Relaxed structures from a DFT study of an ordered monolayer of the phosphonic acid C7H9O3P (R-PO(OH)2 → RPO3H* + H*, R = benzyl, H* on a surface anion) on bare wurtzite ZnO(10-10)

They can include metastable forms, forms that only their symmetry keeps from distorting, and reference structures, such as a clean host or a free molecule. Many lattices were held, and may come from another functional. Learned potentials proposed many of the starting structures, and made any amorphous part.

A slab (14 C, 18 H, 30 O, 2 P and 24 Zn atoms), relaxed in rev-vdW-DF2 with the first 24 atoms held:
88
Lattice="-6.4513 5.1962 0 -3.2257 -5.1962 0 0 0 36" pbc="T T F"
O -4.84 -3.225 1
O -8.066 1.972 1
O -4.84 1.972 1
Zn -8.07 0.163 1.344
Zn -4.844 0.163 1.344
Zn -1.618 0.163 1.344
Zn -3.227 -2.618 1.815
Zn -6.453 2.578 1.815
Zn -3.227 2.578 1.815
O -6.457 -0.655 1.964
O -3.231 -0.655 1.964
O -6.457 4.541 1.964
O -3.223 -3.256 3.765
O -6.449 1.941 3.765
O -3.223 1.941 3.765
Zn -6.452 -0.017 3.878
Zn -3.227 -0.017 3.878
Zn -6.452 5.179 3.878
Zn -4.836 -2.64 4.675
Zn -8.061 2.556 4.675
Zn -4.836 2.556 4.675
O -8.065 -0.666 4.758
O -4.839 -0.666 4.758
O -1.613 -0.666 4.758
O -4.835 -3.237 6.608
Zn -8.062 -0.028 6.64
Zn -4.819 -0.032 6.641
Zn -1.617 -0.023 6.644
O -8.066 1.951 6.59
O -4.858 1.952 6.601
Zn -3.207 -2.661 7.615
O -6.441 -0.663 7.577
O -3.216 -0.663 7.619
Zn -3.239 2.54 7.583
Zn -6.474 2.557 7.607
O -6.453 4.549 7.595
Zn -6.397 0.062 9.398
O -3.197 -3.252 9.507
Zn -3.233 -0.085 9.505
O -3.282 1.9 9.469
O -6.519 2.013 9.507
Zn -6.457 5.181 9.452
O -8.016 -0.67 10.317
Zn -4.869 -2.702 10.445
O -4.871 -0.719 10.403
O -1.578 -0.707 10.47
Zn -4.848 2.525 10.486
Zn -8.114 2.45 10.807
H -7.856 -0.247 11.215
H -1.649 -0.175 11.318
H -4.925 -0.413 11.468
O -1.857 1.407 12.114
O -7.347 1.04 12.169
O -3.029 -2.327 12.313
O -5.275 2.502 12.366
O -5.114 -0.038 12.759
P -5.955 1.228 12.914
P -3.933 -3.32 13.049
H -8.623 0.647 13.091
O -3.1 -4.602 13.503
H -5.221 -1.743 14.199
H -2.717 -0.714 14.235
C -4.64 -2.613 14.551
C -6.405 1.493 14.645
H -7.219 2.241 14.622
H -5.344 -3.35 14.974
H -6.851 0.538 14.971
H -5.454 4.008 15.014
C -2.638 -1.218 15.204
C -3.57 -2.213 15.537
C -5.342 1.94 15.615
C -5.014 3.299 15.72
H -0.878 -0.14 15.799
C -1.616 -0.887 16.091
H -4.989 -0.028 16.436
C -4.762 1.037 16.515
C -3.472 -2.836 16.789
C -7.415 -1.445 16.75
H -7.224 -0.376 16.867
H -4.21 -3.589 17.072
C -1.512 -1.525 17.33
C -3.909 1.484 17.527
C -2.452 -2.494 17.681
C -3.636 2.846 17.661
H -7.143 3.92 18.008
H -3.468 0.759 18.216
H -6.218 -1.991 18.468
H -2.389 -2.997 18.65

A slab (14 C, 18 H, 30 O, 2 P and 24 Zn atoms), relaxed in rev-vdW-DF2 with the first 24 atoms held:
88
Lattice="-6.4513 5.1962 0 -3.2257 -5.1962 0 0 0 36" pbc="T T F"
O -4.84 -3.225 1
O -8.066 1.972 1
O -4.84 1.972 1
Zn -8.07 0.163 1.344
Zn -4.844 0.163 1.344
Zn -1.618 0.163 1.344
Zn -3.227 -2.618 1.815
Zn -6.453 2.578 1.815
Zn -3.227 2.578 1.815
O -6.457 -0.655 1.964
O -3.231 -0.655 1.964
O -6.457 4.541 1.964
O -3.223 -3.256 3.765
O -6.449 1.941 3.765
O -3.223 1.941 3.765
Zn -6.452 -0.017 3.878
Zn -3.227 -0.017 3.878
Zn -6.452 5.179 3.878
Zn -4.836 -2.64 4.675
Zn -8.061 2.556 4.675
Zn -4.836 2.556 4.675
O -8.065 -0.666 4.758
O -4.839 -0.666 4.758
O -1.613 -0.666 4.758
O -4.833 -3.239 6.613
Zn -8.071 -0.023 6.635
Zn -4.836 -0.019 6.631
Zn -1.593 -0.026 6.646
O -8.055 1.957 6.593
O -4.865 1.961 6.605
Zn -3.202 -2.658 7.612
O -6.449 -0.662 7.567
O -3.222 -0.66 7.573
Zn -3.244 2.545 7.584
Zn -6.47 2.553 7.646
O -6.44 4.551 7.629
Zn -6.472 0.009 9.4
Zn -3.233 -0.017 9.415
O -3.142 -3.208 9.515
Zn -9.596 0.027 9.485
O -6.534 1.956 9.531
O -3.287 1.952 9.482
Zn -4.841 -2.717 10.433
O -8.016 -0.769 10.403
O -4.858 -0.721 10.352
O -1.596 -0.56 10.392
Zn -4.894 2.431 10.613
Zn -1.603 -2.554 10.807
H -4.835 -0.221 11.242
H -7.822 -0.341 11.317
H -1.654 -0.057 11.261
O -1.807 1.434 12.128
O -4.859 1.078 12.191
O -2.997 -2.288 12.275
O -6.582 2.857 12.292
O -7.325 0.417 12.543
P -6.218 1.466 12.861
P -3.906 -3.235 13.06
H -8.645 0.577 13.248
O -3.117 -4.438 13.694
H -5.183 -1.496 14.005
H -2.6 -0.592 14.164
C -4.667 -2.367 14.45
C -6.182 1.383 14.673
H -5.595 4.069 14.766
H -5.444 -3.022 14.879
H -6.129 0.302 14.877
H -7.218 1.685 14.934
C -2.633 -1.037 15.163
C -3.641 -1.96 15.48
C -5.232 2.111 15.586
C -5.106 3.505 15.561
H -0.879 0.003 15.84
C -1.665 -0.703 16.109
C -7.653 -1.026 16.585
H -7.62 0.066 16.595
C -4.615 1.395 16.624
H -4.704 0.306 16.657
C -3.661 -2.529 16.761
H -4.45 -3.237 17.019
C -1.684 -1.279 17.382
C -7.055 -1.744 17.623
C -3.912 2.059 17.631
C -2.69 -2.191 17.707
H -0.907 -1.027 18.108
H -6.526 -1.216 18.421
H -3.441 1.48 18.43
H -2.719 -2.649 18.7

A slab (14 C, 18 H, 30 O, 2 P and 24 Zn atoms), relaxed in rev-vdW-DF2 with the first 24 atoms held:
88
Lattice="-6.4513 5.1962 0 -3.2257 -5.1962 0 0 0 36" pbc="T T F"
O -4.84 -3.225 1
O -8.066 1.972 1
O -4.84 1.972 1
Zn -8.07 0.163 1.344
Zn -4.844 0.163 1.344
Zn -1.618 0.163 1.344
Zn -3.227 -2.618 1.815
Zn -6.453 2.578 1.815
Zn -3.227 2.578 1.815
O -6.457 -0.655 1.964
O -3.231 -0.655 1.964
O -6.457 4.541 1.964
O -3.223 -3.256 3.765
O -6.449 1.941 3.765
O -3.223 1.941 3.765
Zn -6.452 -0.017 3.878
Zn -3.227 -0.017 3.878
Zn -6.452 5.179 3.878
Zn -4.836 -2.64 4.675
Zn -8.061 2.556 4.675
Zn -4.836 2.556 4.675
O -8.065 -0.666 4.758
O -4.839 -0.666 4.758
O -1.613 -0.666 4.758
O -4.819 -3.245 6.608
Zn -8.095 -0.02 6.637
Zn -4.82 -0.034 6.64
O -4.853 1.949 6.601
O -8.049 1.959 6.589
Zn -1.598 -0.033 6.655
O -6.462 -0.681 7.521
Zn -3.195 -2.658 7.605
O -3.215 -0.66 7.608
Zn -3.23 2.531 7.567
Zn -6.456 2.58 7.601
O -6.449 4.568 7.662
Zn -6.498 0.025 9.328
O -3.148 -3.262 9.497
Zn -3.175 -0.045 9.49
O -3.23 1.934 9.478
O -6.487 1.974 9.487
Zn -0.024 -0.037 9.578
O -4.875 -0.659 10.258
Zn -4.833 -2.666 10.383
O -8.025 -0.727 10.388
O -1.628 -0.703 10.503
Zn -4.842 2.455 10.518
Zn -8.072 2.5 10.668
H -5.186 -0.437 11.213
H -7.624 -0.459 11.298
H -1.829 -0.301 11.554
O -4.306 -2.733 12.208
O -6.372 -0.156 12.231
O -5.093 2.06 12.383
O -7.659 2.002 12.524
O -2.212 0.193 12.693
P -6.318 1.249 12.865
P -4.645 -3.82 13.248
H -2.472 -3.822 13.38
O -3.246 -4.311 13.818
H -6.256 -2.335 14.092
H -3.392 -1.404 14.339
H -6.16 3.728 14.358
C -5.597 -3.069 14.595
C -6.203 0.929 14.636
H -5.383 0.188 14.697
H -7.116 0.35 14.877
H -3.032 1.353 15.017
C -3.658 -1.618 15.381
C -5.979 3.377 15.376
C -4.76 -2.435 15.681
C -5.978 2.009 15.666
H -1.999 -0.483 16.163
H -9.019 0.186 16.155
C -2.875 -1.086 16.407
C -5.763 4.315 16.393
C -5.071 -2.685 17.024
C -5.758 1.596 16.991
H -5.751 0.526 17.225
H -2.71 1.887 17.267
C -3.184 -1.349 17.744
C -5.54 3.897 17.705
C -4.292 -2.142 18.05
C -5.541 2.531 18.002
H -2.555 -0.941 18.539
H -8.595 -0.56 18.492
H -5.368 2.19 19.026
H -4.548 -2.351 19.092

A slab (7 C, 9 H, 19 O, 1 P and 16 Zn atoms), relaxed in rev-vdW-DF2 with the first 16 atoms held:
52
Lattice="6.4513 0 0 0 5.1962 0 0 0 36" pbc="T T F"
O 1.611 1.972 1
O 4.837 1.972 1
Zn 1.607 0.163 1.344
Zn 4.833 0.163 1.344
Zn 3.224 2.578 1.815
Zn 6.45 2.578 1.815
O 3.22 4.541 1.964
O 6.446 4.541 1.964
O 0.003 1.941 3.765
O 3.228 1.941 3.765
Zn 3.225 5.179 3.878
Zn 6.45 5.179 3.878
Zn 1.616 2.556 4.675
Zn 4.841 2.556 4.675
O 1.612 4.53 4.758
O 4.838 4.53 4.758
O 1.587 1.948 6.59
O 4.871 1.952 6.602
Zn 1.574 5.164 6.645
Zn 4.879 5.165 6.648
Zn 3.223 2.532 7.538
O 3.226 4.52 7.516
Zn 0.012 2.559 7.633
O 0.003 4.556 7.693
Zn 3.209 5.157 9.349
O 3.2 1.924 9.411
O 0.031 1.962 9.54
Zn 0.012 5.188 9.601
O 1.656 4.486 10.43
O 4.794 4.495 10.39
Zn 4.813 2.483 10.461
Zn 1.644 2.475 10.587
H 4.407 4.745 11.322
H 2.075 4.767 11.351
O 4.562 2.022 12.281
O 3.222 5.06 12.309
O 1.973 2.064 12.429
P 3.285 1.327 12.82
H 6.039 0.859 13.7
C 5.755 0.201 14.526
H 1.156 4.292 14.456
C 3.465 1.339 14.621
H 3.748 2.373 14.887
C 0.198 4.42 14.969
C 4.488 0.337 15.12
H 2.476 1.138 15.064
C 6.313 3.589 16.041
C 4.165 4.697 16.198
H 0.555 2.814 16.379
C 5.075 3.743 16.666
H 3.181 4.786 16.671
H 4.799 3.095 17.502

A slab (7 C, 9 H, 19 O, 1 P and 16 Zn atoms), relaxed in rev-vdW-DF2 with the first 16 atoms held:
52
Lattice="-3.2257 5.1962 0 -3.2257 -5.1962 0 0 0 36" pbc="T T F"
O -4.84 1.972 1
O -1.615 1.972 1
Zn -4.844 0.163 1.344
Zn -1.618 0.163 1.344
Zn -3.227 -2.618 1.815
Zn -3.227 2.578 1.815
O -3.231 -0.655 1.964
O -3.231 4.541 1.964
O -3.223 -3.255 3.765
O -3.223 1.941 3.765
Zn -3.227 -0.017 3.878
Zn -3.227 5.179 3.878
Zn -4.836 2.556 4.675
Zn -1.61 2.556 4.675
O -4.839 -0.666 4.758
O -1.613 -0.666 4.758
Zn -4.836 -0.034 6.642
O -4.846 1.949 6.594
O -1.609 1.953 6.6
Zn -1.608 -0.029 6.651
Zn -3.224 -2.673 7.611
O -3.222 -0.682 7.58
Zn -3.23 2.57 7.561
O -3.221 4.563 7.624
Zn -3.301 -0.033 9.431
O -3.266 1.942 9.429
O -3.217 -3.252 9.535
Zn -6.352 -0.04 9.52
O -1.618 -0.645 10.375
O -4.805 -0.727 10.48
Zn -4.841 2.535 10.507
Zn -1.658 2.521 10.49
H -1.659 -0.176 11.255
H -4.349 -0.399 11.817
O -1.961 1.417 12.107
O -4.367 2.308 12.369
O -3.852 -0.18 12.738
P -3.32 1.294 12.853
C -2.998 1.558 14.612
H -2.675 2.608 14.698
H -2.13 0.925 14.864
H -3.865 -0.875 15.435
C -4.18 1.257 15.497
H -1.556 -1.877 15.715
C -4.483 -0.069 15.839
C -5 2.282 15.986
C -5.567 -0.362 16.665
C -2.859 -3.206 16.817
H -2.56 3.797 16.932
C -3.147 -4.528 17.159
H -3.475 -2.395 17.21
H -0.766 0.439 17.814

A slab (7 C, 9 H, 19 O, 1 P and 16 Zn atoms), relaxed in rev-vdW-DF2 with the first 16 atoms held:
52
Lattice="6.4513 0 0 0 5.1962 0 0 0 36" pbc="T T F"
O 1.611 1.972 1
O 4.837 1.972 1
Zn 1.607 0.163 1.344
Zn 4.833 0.163 1.344
Zn 3.224 2.578 1.815
Zn 6.45 2.578 1.815
O 3.22 4.541 1.964
O 6.446 4.541 1.964
O 0.003 1.941 3.765
O 3.228 1.941 3.765
Zn 3.225 5.179 3.878
Zn 6.45 5.179 3.878
Zn 1.616 2.556 4.675
Zn 4.841 2.556 4.675
O 1.612 4.53 4.758
O 4.838 4.53 4.758
O 1.588 1.944 6.592
O 4.859 1.949 6.592
Zn 1.6 5.157 6.649
Zn 4.865 5.164 6.652
Zn 3.222 2.542 7.535
Zn 6.45 2.546 7.619
O 3.237 4.531 7.568
O 0.004 4.54 7.651
O 3.204 1.928 9.404
Zn 3.164 5.148 9.434
O 6.435 1.942 9.532
Zn 0.101 5.155 9.547
O 4.845 4.473 10.428
Zn 4.786 2.474 10.473
Zn 1.622 2.561 10.477
O 1.661 4.517 10.483
H 4.772 4.959 11.294
H 2.163 4.713 11.939
O 4.433 1.421 12.078
O 1.955 2.122 12.356
O 2.687 4.922 12.818
P 3.102 1.25 12.866
H 6.082 1.05 13.882
C 3.473 1.598 14.598
H 3.889 2.621 14.612
C 5.728 0.418 14.702
H 1.107 4.481 14.787
H 2.517 1.618 15.148
C 4.426 0.588 15.202
C 0.116 4.627 15.224
C 6.131 3.818 16.278
C 4.002 4.97 16.261
H 0.331 3.037 16.68
H 2.99 5.09 16.66
C 4.851 4.002 16.804
H 4.502 3.372 17.626

A slab (14 C, 18 H, 46 O, 2 P and 40 Zn atoms), relaxed in rev-vdW-DF2 with the first 40 atoms held:
120
Lattice="3.2257 10.3924 0 -6.4513 5.1962 0 0 0 36" pbc="T T F"
O -1.615 1.972 1
O -4.84 7.168 1
O -1.615 7.168 1
O 1.611 7.168 1
O -1.615 12.364 1
Zn -4.844 5.359 1.344
Zn -1.618 5.359 1.344
Zn 1.607 5.359 1.344
Zn -1.618 10.555 1.344
Zn 1.607 10.555 1.344
Zn -0.001 2.578 1.815
Zn -3.227 7.774 1.815
Zn -0.001 7.774 1.815
Zn -3.227 12.97 1.815
Zn -0.001 12.97 1.815
O -3.231 4.541 1.964
O -0.005 4.541 1.964
O -3.231 9.737 1.964
O -0.005 9.737 1.964
O -3.231 14.933 1.964
O 0.003 1.941 3.765
O -3.223 7.137 3.765
O 0.003 7.137 3.765
O -3.223 12.333 3.765
O 0.003 12.333 3.765
Zn -3.227 5.179 3.878
Zn -0.001 5.179 3.878
Zn -3.227 10.376 3.878
Zn -0.001 10.376 3.878
Zn -3.227 15.572 3.878
Zn -1.61 2.556 4.675
Zn -4.836 7.752 4.675
Zn -1.61 7.752 4.675
Zn 1.616 7.752 4.675
Zn -1.61 12.948 4.675
O -4.839 4.53 4.758
O -1.613 4.53 4.758
O -4.839 9.726 4.758
O -1.613 9.726 4.758
O 1.612 9.726 4.758
O -1.619 1.967 6.59
Zn -4.817 5.177 6.645
O -1.621 7.146 6.624
O 1.589 7.138 6.59
O -4.829 7.156 6.601
Zn 1.596 10.38 6.634
O -1.583 12.33 6.587
Zn -1.63 5.16 6.66
Zn 1.601 5.156 6.651
Zn -1.601 10.341 6.653
Zn -3.222 12.941 7.504
O -3.227 14.926 7.548
Zn -0.003 2.574 7.561
O -0.007 4.563 7.625
Zn -3.232 7.725 7.633
Zn -0.002 7.728 7.619
O -3.234 9.713 7.569
O 0.019 9.717 7.601
Zn 0.008 12.963 7.599
O -3.239 4.566 7.661
O -0.007 1.929 9.424
Zn -3.132 10.379 9.428
O -3.211 12.362 9.385
Zn -3.23 15.563 9.386
Zn -0.128 5.147 9.528
Zn -0.056 10.338 9.491
O 0.039 12.32 9.48
Zn -3.151 5.149 9.59
O -3.259 7.146 9.582
O -0.011 7.138 9.554
O -4.876 4.494 10.415
O 1.63 9.639 10.404
O -4.818 9.768 10.368
O -1.623 9.756 10.405
Zn -1.588 12.834 10.416
Zn -1.601 2.58 10.527
O -1.62 4.494 10.529
Zn 1.659 7.635 10.468
Zn -4.899 7.747 10.48
Zn -1.625 7.86 10.486
H 1.646 10.206 11.238
H -4.731 10.181 11.264
H -5.067 4.762 11.373
O -1.44 1.286 12.057
O -4.285 11.836 12.131
O -5.659 7.695 12.286
O -1.777 12.459 12.305
H -0.699 6.315 12.518
H -3.186 6.556 12.721
P -0.09 1.365 12.84
O -5.795 5.211 12.809
C -1.136 7.283 12.788
C -2.533 7.411 12.924
P -3.094 12.239 13.042
H 0.769 8.268 13.108
C -0.314 8.369 13.15
C -3.081 8.605 13.409
H -4.161 8.676 13.537
H -3.092 14.409 13.466
C -0.873 9.558 13.605
C -2.262 9.682 13.754
H -0.222 10.402 13.85
O -3.478 13.519 13.878
C -2.866 10.949 14.294
H -1.263 2.579 14.522
C -0.534 1.753 14.562
H -3.847 10.758 14.755
H -1.068 0.861 14.939
H -2.213 11.401 15.06
H -4.895 5.347 15.32
C 0.639 2.105 15.44
H -0.012 4.14 15.75
C -4.815 6.357 15.73
C 0.761 3.396 15.968
C -3.719 6.705 16.519
H -2.947 5.961 16.73
C -4.6 8.937 16.77
C -3.605 7.996 17.041
H -4.528 9.945 17.185
H -2.748 8.265 17.662

A slab (14 C, 18 H, 46 O, 2 P and 40 Zn atoms), relaxed in rev-vdW-DF2 with the first 40 atoms held:
120
Lattice="3.2257 10.3924 0 -6.4513 5.1962 0 0 0 36" pbc="T T F"
O -1.615 1.972 1
O -4.84 7.168 1
O -1.615 7.168 1
O 1.611 7.168 1
O -1.615 12.364 1
Zn -4.844 5.359 1.344
Zn -1.618 5.359 1.344
Zn 1.607 5.359 1.344
Zn -1.618 10.555 1.344
Zn 1.607 10.555 1.344
Zn -0.001 2.578 1.815
Zn -3.227 7.774 1.815
Zn -0.001 7.774 1.815
Zn -3.227 12.97 1.815
Zn -0.001 12.97 1.815
O -3.231 4.541 1.964
O -0.005 4.541 1.964
O -3.231 9.737 1.964
O -0.005 9.737 1.964
O -3.231 14.933 1.964
O 0.003 1.941 3.765
O -3.223 7.137 3.765
O 0.003 7.137 3.765
O -3.223 12.333 3.765
O 0.003 12.333 3.765
Zn -3.227 5.179 3.878
Zn -0.001 5.179 3.878
Zn -3.227 10.376 3.878
Zn -0.001 10.376 3.878
Zn -3.227 15.572 3.878
Zn -1.61 2.556 4.675
Zn -4.836 7.752 4.675
Zn -1.61 7.752 4.675
Zn 1.616 7.752 4.675
Zn -1.61 12.948 4.675
O -4.839 4.53 4.758
O -1.613 4.53 4.758
O -4.839 9.726 4.758
O -1.613 9.726 4.758
O 1.612 9.726 4.758
O -1.618 1.961 6.593
Zn -4.83 5.188 6.64
O -1.629 7.149 6.619
O 1.59 7.126 6.591
O -4.839 7.166 6.608
Zn -1.594 10.353 6.639
Zn 1.602 10.378 6.63
O -1.578 12.336 6.587
Zn -1.629 5.162 6.662
Zn -4.851 10.33 6.665
Zn -3.224 12.933 7.504
O -3.232 14.918 7.549
Zn -3.212 2.586 7.592
Zn -0.01 2.594 7.584
O -0.023 4.577 7.626
Zn -3.237 7.727 7.637
Zn -0.007 7.691 7.62
O -3.197 9.714 7.567
O 0.012 9.695 7.595
O -3.253 4.573 7.65
O -0.02 1.915 9.436
Zn -3.3 10.368 9.425
Zn 0.044 10.358 9.422
O -3.194 12.35 9.385
Zn -3.222 15.564 9.387
O 0.043 12.313 9.476
Zn -0.053 5.116 9.608
Zn -3.154 5.171 9.566
O -3.26 7.168 9.59
O -0.033 7.174 9.57
O -4.867 4.479 10.41
O 1.626 9.622 10.397
O -1.59 9.748 10.434
O -4.824 9.802 10.365
Zn -1.585 12.877 10.389
Zn -1.592 2.592 10.543
O -1.643 4.506 10.516
Zn 1.663 7.567 10.487
Zn -1.641 7.731 10.542
Zn -4.93 7.895 10.468
H 1.65 10.176 11.236
H -1.613 10.258 11.286
H -5.089 4.778 11.362
O -1.456 1.284 12.077
O -1.718 11.982 12.147
O -5.643 7.629 12.301
O -4.265 12.205 12.277
H -2.826 6.405 12.549
H -0.311 6.366 12.606
O -5.826 5.133 12.718
P -0.085 1.305 12.827
C -2.268 7.308 12.824
C -0.857 7.277 12.874
P -2.954 12.156 13.06
H -4.051 8.452 13.247
C -2.96 8.45 13.272
C -0.166 8.397 13.376
H 0.92 8.368 13.437
H -2.754 14.321 13.504
C -0.863 9.516 13.809
C -2.268 9.554 13.764
O -2.808 13.401 14.01
H -0.312 10.384 14.182
C -3.001 10.773 14.244
H -4.06 10.549 14.437
C -0.444 1.61 14.587
H -1.161 2.446 14.627
H 2.261 11.1 14.956
H -4.808 5.131 15.212
H -2.553 11.154 15.176
C -5.667 7.108 15.408
C -4.68 6.134 15.626
H 0.204 3.954 15.8
C 0.97 3.187 15.957
C -3.533 6.438 16.359
H -2.771 5.669 16.513
C -4.341 8.683 16.705
C -3.357 7.713 16.9
H -4.221 9.68 17.136
H -2.461 7.947 17.479

A slab (14 C, 18 H, 46 O, 2 P and 40 Zn atoms), relaxed in rev-vdW-DF2 with the first 40 atoms held:
120
Lattice="3.2257 10.3924 0 -6.4513 5.1962 0 0 0 36" pbc="T T F"
O -1.615 1.972 1
O -4.84 7.168 1
O -1.615 7.168 1
O 1.611 7.168 1
O -1.615 12.364 1
Zn -4.844 5.359 1.344
Zn -1.618 5.359 1.344
Zn 1.607 5.359 1.344
Zn -1.618 10.555 1.344
Zn 1.607 10.555 1.344
Zn -0.001 2.578 1.815
Zn -3.227 7.774 1.815
Zn -0.001 7.774 1.815
Zn -3.227 12.97 1.815
Zn -0.001 12.97 1.815
O -3.231 4.541 1.964
O -0.005 4.541 1.964
O -3.231 9.737 1.964
O -0.005 9.737 1.964
O -3.231 14.933 1.964
O 0.003 1.941 3.765
O -3.223 7.137 3.765
O 0.003 7.137 3.765
O -3.223 12.333 3.765
O 0.003 12.333 3.765
Zn -3.227 5.179 3.878
Zn -0.001 5.179 3.878
Zn -3.227 10.376 3.878
Zn -0.001 10.376 3.878
Zn -3.227 15.572 3.878
Zn -1.61 2.556 4.675
Zn -4.836 7.752 4.675
Zn -1.61 7.752 4.675
Zn 1.616 7.752 4.675
Zn -1.61 12.948 4.675
O -4.839 4.53 4.758
O -1.613 4.53 4.758
O -4.839 9.726 4.758
O -1.613 9.726 4.758
O 1.612 9.726 4.758
O -1.633 1.958 6.596
Zn -4.83 5.166 6.64
Zn 1.605 5.175 6.641
O -4.849 7.145 6.599
O -1.615 7.15 6.615
O 1.596 7.156 6.596
Zn 1.589 10.37 6.639
O -1.575 12.332 6.597
Zn -1.623 5.162 6.65
Zn -1.592 10.345 6.66
Zn -3.209 12.931 7.526
Zn -0.019 2.568 7.562
O -3.239 4.534 7.611
O 0.003 4.554 7.602
Zn -3.241 7.739 7.592
Zn -0.003 7.762 7.605
O -3.238 9.724 7.565
Zn 0.01 12.93 7.648
O -3.234 14.92 7.561
O 0.019 9.751 7.653
O -0.085 1.95 9.443
Zn -3.143 10.321 9.445
Zn 3.181 10.385 9.388
O -3.182 12.311 9.4
Zn -0.107 5.146 9.489
Zn -3.163 5.163 9.494
O -0.002 7.132 9.514
O -3.272 7.155 9.514
Zn -0.044 10.355 9.58
O 0.042 12.345 9.574
O -4.876 4.485 10.372
Zn 1.662 7.615 10.413
O 1.642 9.615 10.43
O -4.849 9.667 10.418
O -1.629 9.717 10.42
O -1.637 4.613 10.483
Zn -4.921 7.659 10.467
Zn -1.632 7.81 10.454
Zn -1.614 12.83 10.504
Zn -1.614 2.694 10.59
H -4.948 4.972 11.239
H -4.749 10.154 11.278
H 1.839 9.901 11.395
O -5.311 6.563 12.065
O -4.354 11.777 12.089
H -0.588 6.261 12.448
O -1.891 12.47 12.395
O -1.211 2.294 12.482
H -3.073 6.401 12.495
C -1.072 7.205 12.715
C -2.476 7.277 12.748
O 2.487 10.205 12.785
P -0.172 1.246 12.903
P -3.212 12.125 13.082
H 0.761 8.248 13.169
C -0.321 8.309 13.151
C -3.102 8.438 13.224
H -4.192 8.465 13.29
H 2.701 9.008 13.605
C -0.95 9.459 13.604
C -2.35 9.528 13.666
H -4.853 4.376 13.826
H -0.348 10.314 13.925
O -3.655 13.27 14.065
C -3.014 10.745 14.24
H -2.607 3.628 14.438
C -4.286 4.972 14.543
H -4.023 10.517 14.623
C 0.277 1.505 14.653
H 0.231 2.591 14.847
C -3.008 4.536 14.899
C -4.818 6.16 15.066
H -2.424 11.155 15.076
H -0.536 1.048 15.248
C -2.243 5.276 15.802
C -4.04 6.886 15.979
H -1.238 4.945 16.076
C -2.766 6.449 16.348
H -4.433 7.818 16.397
H -2.175 7.038 17.054
